Relaxed surfaces of GeNi2O4 (Fd-3m)

Miller indices refer to the conventional cell with roughly a = 8.2 Å. A slab's termination, or an adsorbate's site, needn't be the most stable one. Unless it was free, the lattice is the bulk crystal's, which may come from another functional.

A (111) slab with Ni2O2 beyond the crystal's formula (10 Ge, 22 Ni and 42 O atoms), relaxed in r2SCAN:
74
Lattice="5.814 0 0 0 10.0702 0 0 0 27.0346" pbc="T T F"
Ge 0 8.388 7.392
O 0 6.68 7.579
O 1.458 9.27 7.58
O 4.356 9.27 7.58
O 0 1.801 7.847
O 2.907 6.621 7.779
Ni 2.907 8.367 8.654
Ni 1.382 0.809 8.766
Ni 4.432 0.809 8.766
Ni 1.463 5.946 8.753
Ni 4.351 5.946 8.753
Ni 0 3.325 8.896
O 2.907 0.018 9.901
O 0 5.024 9.909
O 2.907 5.014 9.933
O 1.483 2.514 9.965
O 4.331 2.514 9.965
O 1.437 7.568 9.988
O 4.377 7.568 9.988
O 0 10.054 10.012
Ge 2.907 3.373 10.574
Ge 0 8.379 10.623
Ni 2.907 6.721 11.122
Ni 0 1.671 11.154
Ge 2.907 0.004 11.688
Ge 0 5.035 11.708
O 1.457 0.838 12.325
O 4.357 0.838 12.325
O 0 3.356 12.313
O 1.452 5.875 12.307
O 4.362 5.875 12.307
O 2.907 8.4 12.314
O 2.907 3.357 12.356
O 0 8.395 12.394
Ni 0 0.005 13.532
Ni 1.454 2.518 13.516
Ni 4.36 2.518 13.516
Ni 2.907 5.033 13.504
Ni 1.453 7.551 13.517
Ni 4.361 7.551 13.517
O 2.907 6.71 14.641
O 0 1.681 14.675
O 2.907 1.68 14.721
O 1.45 4.199 14.709
O 4.364 4.199 14.709
O 0 6.706 14.721
O 1.454 9.23 14.727
O 4.36 9.23 14.727
Ge 2.907 0.001 15.321
Ge 0 5.032 15.347
Ni 2.907 3.371 15.88
Ni 0 8.383 15.916
Ge 2.907 6.729 16.413
Ge 0 1.665 16.457
O 2.907 5.052 17.021
O 1.469 7.538 17.05
O 4.345 7.538 17.05
O 0 0.026 17.1
O 2.907 0.012 17.122
O 1.425 2.522 17.07
O 4.389 2.522 17.07
O 0 5.016 17.135
Ni 2.907 1.705 18.133
Ni 1.526 4.227 18.27
Ni 4.288 4.227 18.27
Ni 1.451 9.16 18.274
Ni 4.363 9.16 18.274
Ni 0 6.735 18.4
O 2.907 3.227 19.177
O 0 8.481 19.243
O 1.452 5.829 19.459
O 4.362 5.829 19.459
O 2.907 8.423 19.45
Ge 2.907 6.715 19.659

A (111) slab with Ni6O4 beyond the crystal's formula (18 Ge, 42 Ni and 76 O atoms), relaxed in r2SCAN:
136
Lattice="11.628 0 0 5.814 10.0702 0 0 0 27.0346" pbc="T T F"
Ge 16.066 9.315 7.051
O 10.25 0.939 7.686
O 5.924 8.447 7.678
O 14.617 8.454 7.68
O 7.152 0.897 7.84
O 4.357 5.758 7.829
O 10.222 5.83 7.894
Ni 8.716 1.572 8.748
Ni 5.724 6.771 8.724
Ni 14.653 6.8 8.734
Ni 13.197 9.293 8.742
Ni 11.534 1.896 8.785
Ni 5.833 1.653 8.919
Ni 10.309 4.131 8.863
Ni 4.348 4.233 8.913
Ni 8.824 6.615 8.893
Ni 11.596 6.654 8.897
Ni 7.174 9.196 8.914
O 8.68 9.995 9.848
O 12.996 2.546 9.868
O 4.427 2.561 9.934
O 5.851 5.057 9.941
O 7.313 7.493 9.916
O 13.075 7.551 9.875
O 0.011 0.017 10.002
O 8.726 0.003 10.045
O 7.29 2.54 9.959
O 10.105 2.532 9.994
O 8.692 5.017 10.007
O 11.656 5.04 10.03
O 14.496 5.044 9.955
O 4.384 7.57 10.031
O 10.187 7.566 9.978
O 11.589 10.031 9.958
Ge 10.107 9.262 10.547
Ge 13.096 4.142 10.561
Ge 7.252 4.191 10.595
Ge 16.014 9.255 10.598
Ni 1.506 0.899 11.051
Ni 4.362 5.882 11.141
Ni 7.26 0.835 11.159
Ni 10.17 5.855 11.181
Ge 4.379 2.527 11.696
Ge 7.282 7.555 11.729
Ge 13.073 7.554 11.685
Ge 10.174 2.514 11.776
O 2.921 1.684 12.287
O 5.815 1.673 12.333
O 11.647 1.679 12.324
O 4.368 4.206 12.314
O 13.088 4.175 12.349
O 5.828 6.715 12.317
O 8.726 6.71 12.34
O 11.627 6.721 12.319
O 14.527 6.723 12.3
O 7.284 9.241 12.294
O 10.147 9.239 12.334
O 13.069 9.221 12.318
O 8.713 1.678 12.356
O 7.264 4.187 12.373
O 10.17 4.198 12.365
O 16.002 9.248 12.375
Ni 0.028 0.008 13.517
Ni 2.906 0 13.518
Ni 8.719 0 13.517
Ni 1.462 2.505 13.514
Ni 7.261 2.512 13.532
Ni 2.91 5.035 13.488
Ni 5.815 5.035 13.514
Ni 8.72 5.037 13.547
Ni 11.627 5.034 13.518
Ni 4.366 7.558 13.499
Ni 10.164 7.565 13.522
Ni 11.603 10.063 13.521
O 4.364 5.882 14.648
O 1.482 0.833 14.702
O 4.346 0.83 14.739
O 7.254 0.824 14.663
O 10.186 0.851 14.718
O 8.729 3.348 14.734
O 11.628 3.35 14.722
O 2.903 3.36 14.695
O 5.802 3.355 14.715
O 7.262 5.865 14.718
O 10.169 5.896 14.688
O 13.086 5.873 14.672
O 5.816 8.398 14.7
O 8.709 8.388 14.749
O 11.609 8.393 14.715
O 14.542 8.393 14.68
Ge 4.347 2.515 15.302
Ge 10.182 2.516 15.35
Ge 7.25 7.544 15.342
Ge 13.082 7.556 15.257
Ni 7.27 4.188 15.892
Ni 13.085 4.218 15.858
Ni 15.999 9.239 15.875
Ni 10.125 9.17 15.988
Ge 7.243 0.818 16.44
Ge 4.379 5.878 16.426
Ge 1.522 0.81 16.492
Ge 10.159 5.929 16.476
O 7.245 2.504 17.011
O 11.603 5.031 17.012
O 2.941 5.051 17.017
O 13.147 7.534 17.042
O 11.615 10.058 17.034
O 14.53 10.065 16.995
O 0.04 0.039 17.076
O 13.071 2.507 17.068
O 4.317 2.579 17.118
O 5.781 5.02 17.078
O 8.761 5.027 17.08
O 7.208 7.512 17.104
O 15.972 7.528 17.057
O 2.954 0.082 17.186
O 10.178 2.517 17.164
O 10.265 7.525 17.169
Ni 4.456 0.881 18.131
Ni 11.647 3.412 18.137
Ni 2.818 3.459 18.144
Ni 7.278 5.839 18.126
Ni 5.793 8.412 18.118
Ni 12.946 5.94 18.171
Ni 10.052 0.779 18.297
Ni 5.881 3.302 18.293
Ni 8.605 3.262 18.307
Ni 11.722 8.182 18.252
Ni 14.525 8.473 18.262
O 13.037 4.236 19.128
O 7.254 4.309 19.192
O 16.087 9.155 19.178
O 13.019 9.129 19.345
O 5.715 1.634 19.355
O 8.631 1.609 19.362
Ge 7.182 0.747 19.992

A (111) slab (12 Ge, 24 Ni and 48 O atoms), relaxed in r2SCAN:
84
Lattice="5.814 0 0 0 10.0702 0 0 0 28.2214" pbc="T T F"
Ni 0.119 3.476 7.433
Ni 4.363 5.856 7.435
Ni 1.877 9.355 7.498
O 2.868 4.972 8.048
O 1.534 2.494 8.087
O 4.435 2.582 8.069
O 1.295 7.64 8.082
O 4.222 7.586 8.074
O 0.159 9.975 8.092
O 0.036 5.125 8.283
O 3.195 0.128 8.354
Ge 2.964 3.318 8.721
Ge 5.636 8.384 8.784
Ni 0.025 1.542 9.23
Ni 2.711 6.775 9.227
Ge 2.941 0.03 10.057
Ge 5.778 5.043 10.07
O 0.001 3.334 10.525
O 2.915 3.346 10.51
O 4.287 5.896 10.515
O 1.436 0.842 10.574
O 4.424 0.865 10.604
O 1.434 5.906 10.559
O 2.849 8.377 10.558
O 5.719 8.38 10.564
Ni 1.446 2.515 11.717
Ni 4.367 2.523 11.732
Ni 2.88 5.041 11.717
Ni 4.298 7.547 11.739
Ni 1.411 7.565 11.749
Ni 5.811 0 11.765
O 2.895 1.68 12.919
O 5.812 1.685 12.931
O 1.428 4.202 12.909
O 4.335 4.206 12.907
O 2.864 6.709 12.932
O 5.773 6.717 12.926
O 1.433 9.226 12.949
O 4.338 9.223 12.933
Ge 2.891 0.003 13.53
Ge 5.788 5.038 13.524
Ni 2.879 3.362 14.104
Ni 5.787 8.39 14.133
Ge 5.798 1.678 14.705
Ge 2.882 6.713 14.709
O 5.801 0 15.316
O 1.431 2.527 15.302
O 4.338 2.523 15.288
O 2.867 5.034 15.307
O 5.771 5.041 15.301
O 1.429 7.545 15.328
O 4.335 7.549 15.326
O 2.904 10.065 15.305
Ni 2.902 1.681 16.475
Ni 1.391 4.201 16.494
Ni 4.319 4.183 16.483
Ni 5.79 6.71 16.52
Ni 1.457 9.227 16.501
Ni 4.352 9.236 16.517
O 1.512 0.814 17.634
O 4.34 0.839 17.668
O 2.809 3.369 17.672
O 5.757 3.376 17.676
O 4.343 5.843 17.67
O 1.384 5.856 17.718
O 0.005 8.403 17.728
O 2.907 8.42 17.709
Ge 2.875 6.709 18.148
Ge 0.032 1.654 18.179
Ni 2.931 0.142 19.01
Ni 5.604 4.976 19.019
Ge 2.712 3.369 19.453
Ge 0.061 8.429 19.519
O 0.282 1.563 19.883
O 2.978 6.624 19.943
O 3.025 1.775 20.155
O 4.193 4.093 20.155
O 1.305 4.188 20.159
O 5.799 6.769 20.181
O 1.537 9.161 20.166
O 4.445 9.262 20.155
Ni 4.75 2.362 20.738
Ni 1.512 5.914 20.798
Ni 3.039 8.256 20.791

A (111) slab with GeO2 beyond the crystal's formula (12 Ge, 22 Ni and 46 O atoms, net moment 0.1 μB), relaxed in r2SCAN:
80
Lattice="5.814 0 0 0 10.0702 0 0 0 27.0346" pbc="T T F"
Ge 2.907 0.016 7.446
Ge 0 5.046 7.503
O 2.907 8.389 7.542
O 1.467 0.936 7.574
O 4.347 0.936 7.574
O 0 3.332 7.627
O 1.515 5.82 7.566
O 4.299 5.82 7.566
O 0 8.393 7.774
Ni 0 0.003 8.658
Ni 1.452 7.574 8.668
Ni 4.362 7.574 8.668
Ni 1.403 2.481 8.803
Ni 4.411 2.481 8.803
Ni 2.907 5.101 8.806
O 2.907 1.701 9.941
O 1.457 4.182 9.929
O 4.357 4.182 9.929
O 0 6.665 9.931
O 2.907 6.72 9.926
O 1.471 9.268 9.948
O 4.343 9.268 9.948
O 0 1.689 9.974
Ge 2.907 0.007 10.595
Ge 0 5.028 10.587
Ni 2.907 3.355 11.146
Ni 0 8.4 11.09
Ge 2.907 6.723 11.714
Ge 0 1.672 11.767
O 1.461 2.518 12.332
O 4.353 2.518 12.332
O 0 5.014 12.35
O 2.907 5.036 12.308
O 1.447 7.56 12.3
O 4.367 7.56 12.3
O 0 10.058 12.325
O 2.907 0.018 12.366
Ni 2.907 1.679 13.55
Ni 1.456 4.193 13.528
Ni 4.359 4.193 13.528
Ni 0 6.717 13.506
Ni 1.453 9.227 13.525
Ni 4.361 9.227 13.525
O 1.454 0.834 14.725
O 4.36 0.834 14.725
O 0 3.344 14.716
O 2.907 3.371 14.683
O 1.453 5.877 14.692
O 4.361 5.877 14.692
O 0 8.376 14.668
O 2.907 8.395 14.701
Ge 0 1.666 15.349
Ge 2.907 6.717 15.31
Ni 0 5.039 15.888
Ni 2.907 10.06 15.936
Ge 2.907 3.365 16.46
Ge 0 8.382 16.451
O 0 1.665 17.126
O 2.907 1.71 17.083
O 1.449 4.204 17.077
O 4.365 4.204 17.077
O 0 6.695 17.075
O 2.907 6.701 17.079
O 1.438 9.206 17.074
O 4.376 9.206 17.074
Ni 1.456 0.828 18.348
Ni 4.358 0.828 18.348
Ni 0 3.38 18.278
Ni 1.451 5.867 18.267
Ni 4.363 5.867 18.267
Ni 2.907 8.389 18.37
O 2.907 0.031 19.233
O 2.907 5.052 19.411
O 0 0.003 19.456
O 1.401 2.558 19.453
O 4.413 2.558 19.453
O 1.446 7.469 19.455
O 4.368 7.469 19.455
Ge 2.907 3.348 19.573
Ge 0 8.37 19.594

A (111) slab with Ge3O4 beyond the crystal's formula (14 Ge, 22 Ni and 48 O atoms), relaxed in r2SCAN:
84
Lattice="5.814 0 0 0 10.0702 0 0 0 30.5961" pbc="T T F"
O 2.904 1.032 7.435
Ge 2.899 2.824 7.55
Ge 2.906 0.113 8.964
O 0 3.358 9.284
Ge -0.001 5.063 9.269
O 1.455 5.963 9.327
O 4.358 5.963 9.327
O 2.906 8.444 9.324
O 2.906 3.237 9.374
O 1.391 0.731 9.591
O 4.422 0.731 9.59
Ni 2.906 5.022 10.403
Ni 1.43 2.465 10.506
Ni 4.383 2.465 10.505
Ni 1.545 7.579 10.523
Ni 4.268 7.578 10.523
Ni 5.813 0.004 10.684
O 1.442 4.219 11.677
O 4.371 4.218 11.677
O -0.001 6.733 11.671
O 2.906 6.689 11.703
O 2.906 1.677 11.775
O 5.813 1.672 11.788
O 1.464 9.162 11.782
O 4.349 9.162 11.782
Ge 2.906 -0.001 12.34
Ge 5.813 5.046 12.327
Ni 2.906 3.365 12.884
Ni -0.001 8.364 12.942
Ge 2.906 6.703 13.502
Ge 5.813 1.683 13.553
O 1.46 2.534 14.12
O 4.353 2.534 14.12
O 2.906 5.021 14.088
O 5.813 5.035 14.101
O 1.454 7.532 14.112
O 4.358 7.532 14.112
O 2.906 10.068 14.127
O 5.813 10.064 14.129
Ni 2.906 1.683 15.293
Ni 1.452 4.191 15.297
Ni 4.36 4.191 15.297
Ni 5.813 6.702 15.307
Ni 1.454 9.226 15.3
Ni 4.359 9.226 15.3
O 1.453 0.852 16.489
O 4.36 0.852 16.489
O 2.906 3.349 16.496
O 5.813 3.363 16.508
O 1.445 5.849 16.476
O 4.368 5.849 16.476
O 2.906 8.391 16.472
O 5.813 8.387 16.474
Ge 2.906 6.699 17.04
Ge 5.813 1.682 17.095
Ni 2.906 0.021 17.667
Ni 5.813 5.021 17.715
Ge 2.906 3.34 18.27
Ge 5.813 8.388 18.261
O 2.906 6.704 18.802
O 5.813 6.709 18.826
O 1.442 9.287 18.824
O 4.37 9.287 18.824
O 2.906 1.655 18.931
O 5.813 1.693 18.89
O 1.463 4.165 18.92
O 4.35 4.165 18.921
Ni 2.906 8.366 19.926
Ni 1.358 0.809 20.076
Ni 4.454 0.809 20.076
Ni 1.475 5.92 20.089
Ni 4.337 5.92 20.089
Ni 5.813 3.367 20.197
O 4.296 7.65 21.02
O 1.516 7.65 21.02
O 5.813 5.151 21.222
O 1.45 2.425 21.273
O 4.363 2.425 21.274
Ge 2.906 3.323 21.329
O 2.906 5.029 21.309
O 5.813 10.011 21.28
Ge 5.813 8.273 21.639
Ge 0 5.562 23.048
O 5.813 7.354 23.169

A (111) slab with Ni8O6 beyond the crystal's formula (18 Ge, 44 Ni and 78 O atoms, net moment 0.6 μB), relaxed in r2SCAN:
140
Lattice="10.0702 0 0 0 11.628 0 0 0 27.0346" pbc="T T F"
Ge 8.395 0 7.403
O 6.686 0 7.603
O 9.245 1.486 7.593
O 9.245 10.142 7.593
O 1.795 0 7.832
O 6.676 3.047 7.811
O 6.676 8.581 7.811
O 1.703 5.814 7.889
Ni 0.826 1.401 8.745
Ni 5.954 1.519 8.738
Ni 8.334 2.881 8.745
Ni 8.334 8.747 8.745
Ni 5.954 10.109 8.738
Ni 0.826 10.227 8.745
Ni 5.957 4.485 8.786
Ni 5.957 7.143 8.786
Ni 3.326 0 8.876
Ni 0.893 4.398 8.867
Ni 3.334 5.814 8.861
Ni 0.893 7.23 8.867
O 5.038 0 9.882
O 0.008 2.925 9.883
O 5.025 5.814 9.925
O 0.008 8.703 9.883
O 10.048 0 9.998
O 7.571 1.441 10.001
O 2.504 1.482 9.962
O 5.024 2.86 9.959
O 2.564 4.326 9.997
O 7.582 4.375 9.981
O 10.048 5.814 9.989
O 2.564 7.302 9.997
O 7.582 7.253 9.981
O 5.024 8.768 9.959
O 2.504 10.146 9.962
O 7.571 10.187 10.001
Ge 8.391 0 10.63
Ge 3.39 2.878 10.589
Ge 8.391 5.814 10.597
Ge 3.39 8.75 10.589
Ni 1.671 0 11.138
Ni 6.707 2.911 11.131
Ni 6.707 8.717 11.131
Ni 1.69 5.814 11.151
Ge 5.04 0 11.684
Ge 0.002 2.912 11.689
Ge 5.035 5.814 11.728
Ge 0.002 8.716 11.689
O 3.361 0 12.298
O 5.879 1.444 12.314
O 0.836 1.46 12.31
O 8.4 2.904 12.31
O 0.841 4.359 12.312
O 5.872 4.359 12.318
O 3.361 5.814 12.33
O 0.841 7.269 12.312
O 5.872 7.269 12.318
O 8.4 8.724 12.31
O 0.836 10.168 12.31
O 5.879 10.184 12.314
O 8.392 0 12.398
O 3.363 2.901 12.373
O 8.39 5.814 12.379
O 3.363 8.727 12.373
Ni 0.004 0 13.52
Ni 2.521 1.456 13.509
Ni 7.551 1.455 13.526
Ni 5.037 2.894 13.518
Ni 2.514 4.352 13.518
Ni 7.556 4.353 13.514
Ni 0.002 5.814 13.517
Ni 2.514 7.276 13.518
Ni 7.556 7.275 13.514
Ni 5.037 8.734 13.518
Ni 2.521 10.172 13.509
Ni 7.551 10.173 13.526
O 1.684 0 14.642
O 6.713 0 14.738
O 4.193 1.445 14.721
O 9.239 1.459 14.725
O 1.674 2.904 14.727
O 6.71 2.901 14.659
O 4.199 4.358 14.718
O 9.233 4.358 14.719
O 1.682 5.814 14.652
O 6.711 5.814 14.707
O 4.199 7.27 14.718
O 9.233 7.27 14.719
O 1.674 8.725 14.727
O 6.71 8.727 14.659
O 4.193 10.183 14.721
O 9.239 10.169 14.725
Ge 5.033 0 15.345
Ge 0 2.912 15.345
Ge 5.035 5.814 15.301
Ge 0 8.716 15.345
Ni 8.408 0 15.9
Ni 3.365 2.913 15.909
Ni 8.387 5.814 15.882
Ni 3.365 8.715 15.909
Ge 1.682 0 16.412
Ge 6.685 2.876 16.443
Ge 1.675 5.814 16.436
Ge 6.685 8.752 16.443
O 0.026 0 17.039
O 2.504 1.444 17.044
O 7.511 4.326 17.036
O 0.022 5.814 17.045
O 7.511 7.302 17.036
O 2.504 10.184 17.044
O 5.032 0 17.15
O 7.567 1.479 17.073
O 5.054 2.86 17.074
O 2.485 4.375 17.054
O 5.046 5.814 17.112
O 2.485 7.253 17.054
O 5.054 8.768 17.074
O 7.567 10.149 17.073
O 10.059 2.924 17.153
O 10.059 8.704 17.153
Ni 6.738 0 18.157
Ni 9.163 4.387 18.17
Ni 4.103 4.49 18.236
Ni 6.723 5.814 18.16
Ni 4.103 7.138 18.236
Ni 9.163 7.241 18.17
Ni 9.236 1.405 18.299
Ni 4.126 1.513 18.294
Ni 1.72 2.879 18.293
Ni 1.72 8.749 18.293
Ni 4.126 10.115 18.294
Ni 9.236 10.223 18.299
O 8.355 5.814 19.13
O 8.264 0 19.195
O 3.39 3.048 19.205
O 3.39 8.58 19.205
O 3.385 0 19.429
O 0.821 1.483 19.443
O 0.821 10.145 19.443
Ge 1.676 0 19.637

A (111) slab with Ge2O4 beyond the crystal's formula (20 Ge, 36 Ni and 76 O atoms, net moment 0.1 μB), relaxed in r2SCAN:
132
Lattice="10.0702 0 0 0 11.628 0 0 0 25.849" pbc="T T F"
O 9.349 5.058 6.991
O 7.821 7.536 7.032
O 6.92 0.134 7.163
O 9.389 1.66 7.297
O 9.347 10.211 7.274
O 6.369 5.107 7.478
Ge 8.015 5.948 7.646
O 3.979 0.08 7.787
Ge 8.592 0.125 7.756
Ni 0.757 5.791 7.908
Ni 6.914 8.716 8.143
Ni 6.6 3.198 8.302
Ge 5.587 0.06 8.385
Ni 2.34 0.071 8.592
O 0.787 7.573 8.599
Ge 9.977 9.123 8.592
Ge 9.946 2.69 8.698
Ge 5.192 5.748 8.831
O 0.809 4.219 9.067
O 3.458 5.784 9.063
O 6.015 10.156 9.225
O 5.986 1.571 9.29
O 5.911 7.32 9.263
O 0.918 1.424 9.405
O 8.305 2.987 9.366
O 8.432 8.821 9.445
O 0.961 10.352 9.352
O 8.462 0.087 9.531
O 8.334 5.85 9.453
O 3.383 8.837 9.539
O 3.402 2.8 9.649
O 5.802 4.292 9.692
Ni 2.576 7.3 10.284
Ni 2.551 4.325 10.362
Ni 10.056 5.725 10.51
Ni 5.028 8.782 10.464
Ni 0.055 0.044 10.638
Ni 2.48 1.473 10.63
Ni 7.557 1.517 10.613
Ni 7.563 7.318 10.566
Ni 2.516 10.178 10.571
Ni 7.569 10.228 10.592
Ni 4.979 2.832 10.668
Ni 7.555 4.376 10.664
O 1.683 5.812 11.532
O 4.184 7.261 11.632
O 6.706 5.861 11.745
O 9.27 7.237 11.67
O 1.661 8.655 11.658
O 6.696 8.763 11.686
O 4.23 10.189 11.72
O 1.699 0.008 11.796
O 6.732 0.037 11.777
O 4.183 1.41 11.795
O 9.23 1.495 11.843
O 6.683 2.908 11.779
O 1.64 2.963 11.816
O 4.12 4.38 11.765
O 9.268 4.355 11.763
O 9.249 10.204 11.788
Ge 5.009 5.828 12.287
Ge 0.007 8.711 12.281
Ge 5.057 11.611 12.374
Ge 0.004 2.921 12.491
Ni 3.353 8.7 12.844
Ni 3.325 2.904 12.937
Ni 8.408 5.813 12.9
Ni 8.397 0.036 13.009
Ge 1.687 5.812 13.347
Ge 6.693 8.753 13.469
Ge 1.673 0.005 13.573
Ge 6.727 2.906 13.56
O 0.036 5.793 14.017
O 2.525 7.234 14.002
O 7.583 7.332 14.024
O 5.028 2.862 14.092
O 7.627 4.345 14.075
O 2.473 4.374 14.081
O 5.043 5.818 14.056
O 5.021 8.691 14.071
O 10.053 8.708 14.068
O 2.499 10.14 14.071
O 7.52 10.17 14.128
O 0.016 0.052 14.199
O 2.471 1.488 14.173
O 7.558 1.478 14.204
O 5.031 11.595 14.151
O 10.067 2.922 14.307
Ni 9.296 7.223 15.143
Ni 4.192 4.349 15.179
Ni 6.787 5.904 15.2
Ni 4.195 7.207 15.233
Ni 1.635 8.677 15.224
Ni 4.172 1.405 15.285
Ni 1.691 3.003 15.338
Ni 4.178 10.126 15.262
Ni 9.216 10.22 15.283
Ni 6.716 11.584 15.405
Ni 9.188 4.39 15.489
Ni 9.143 1.451 15.557
O 5.944 4.422 16.153
O 8.428 5.987 16.197
O 3.296 8.63 16.326
O 8.371 11.541 16.334
O 3.41 2.876 16.394
O 0.794 7.26 16.437
O 3.293 11.52 16.411
O 3.449 5.731 16.481
O 0.688 9.967 16.511
O 5.82 1.411 16.596
O 5.763 7.155 16.562
O 5.721 10.198 16.642
O 8.28 2.957 16.781
O 0.865 4.469 16.78
Ge 6.547 2.977 17.023
Ge 1.818 5.987 17.174
O 0.892 1.124 17.304
Ni 9.442 8.451 17.256
Ge 1.75 11.196 17.27
Ni 5.15 5.519 17.541
Ge 6.157 8.665 17.462
Ni 4.812 0.018 17.711
Ni 0.943 2.905 17.95
O 7.791 8.643 18.008
Ge 3.166 8.576 18.102
Ge 3.733 2.791 18.203
O 5.376 3.628 18.379
O 2.366 7.042 18.563
O 2.4 10.112 18.581
O 4.838 8.57 18.699
O 3.918 1.206 18.826
O 2.406 3.711 18.84

A (111) slab with GeO4 beyond the crystal's formula (12 Ge, 22 Ni and 48 O atoms), relaxed in r2SCAN:
82
Lattice="5.814 0 0 0 10.0702 0 0 0 27.0346" pbc="T T F"
Ge 0 5.019 7.481
Ge 2.907 10.054 7.481
O 1.434 0.843 7.597
O 4.38 0.843 7.597
O 0 3.321 7.553
O 1.473 5.878 7.597
O 4.341 5.878 7.597
O 2.907 8.356 7.553
O 2.907 3.415 7.868
O 0 8.451 7.868
Ni 0 0.021 8.748
Ni 1.471 2.526 8.69
Ni 4.343 2.526 8.69
Ni 2.907 5.056 8.748
Ni 1.436 7.561 8.69
Ni 4.378 7.561 8.69
O 0 1.686 9.911
O 2.907 6.721 9.911
O 2.907 1.67 9.969
O 1.443 4.222 9.965
O 4.371 4.222 9.965
O 0 6.705 9.969
O 1.464 9.257 9.965
O 4.35 9.257 9.965
Ge 2.907 0.015 10.604
Ge 0 5.05 10.604
Ni 2.907 3.358 11.126
Ni 0 8.393 11.126
Ge 0 1.677 11.7
Ge 2.907 6.712 11.7
O 0 0.001 12.315
O 1.451 2.517 12.313
O 4.363 2.517 12.313
O 2.907 5.036 12.315
O 1.456 7.552 12.313
O 4.358 7.552 12.313
O 2.907 -0.001 12.375
O 0 5.034 12.375
Ni 2.907 1.677 13.517
Ni 1.452 4.194 13.516
Ni 4.362 4.194 13.516
Ni 0 6.712 13.517
Ni 1.455 9.229 13.516
Ni 4.359 9.229 13.516
O 1.455 0.837 14.722
O 4.359 0.837 14.722
O 0 3.356 14.723
O 2.907 3.355 14.65
O 1.452 5.872 14.722
O 4.362 5.872 14.722
O 0 8.39 14.65
O 2.907 8.391 14.723
Ge 0 1.676 15.323
Ge 2.907 6.711 15.323
Ni 2.907 -0.001 15.924
Ni 0 5.034 15.924
Ge 2.907 3.352 16.422
Ge 0 8.387 16.422
O 0 1.674 17.114
O 2.907 1.702 17.074
O 1.477 4.178 17.073
O 4.337 4.178 17.073
O 0 6.737 17.074
O 2.907 6.709 17.114
O 1.43 9.213 17.073
O 4.384 9.213 17.073
Ni 1.431 0.84 18.338
Ni 4.383 0.84 18.338
Ni 0 3.333 18.336
Ni 1.476 5.875 18.338
Ni 4.338 5.875 18.338
Ni 2.907 8.368 18.336
O 0 5.03 19.076
O 2.907 10.065 19.076
O 0 0.012 19.478
O 1.431 2.495 19.479
O 4.383 2.495 19.479
Ge 2.907 3.343 19.545
O 2.907 5.047 19.478
O 1.476 7.53 19.479
O 4.338 7.53 19.479
Ge 0 8.378 19.545
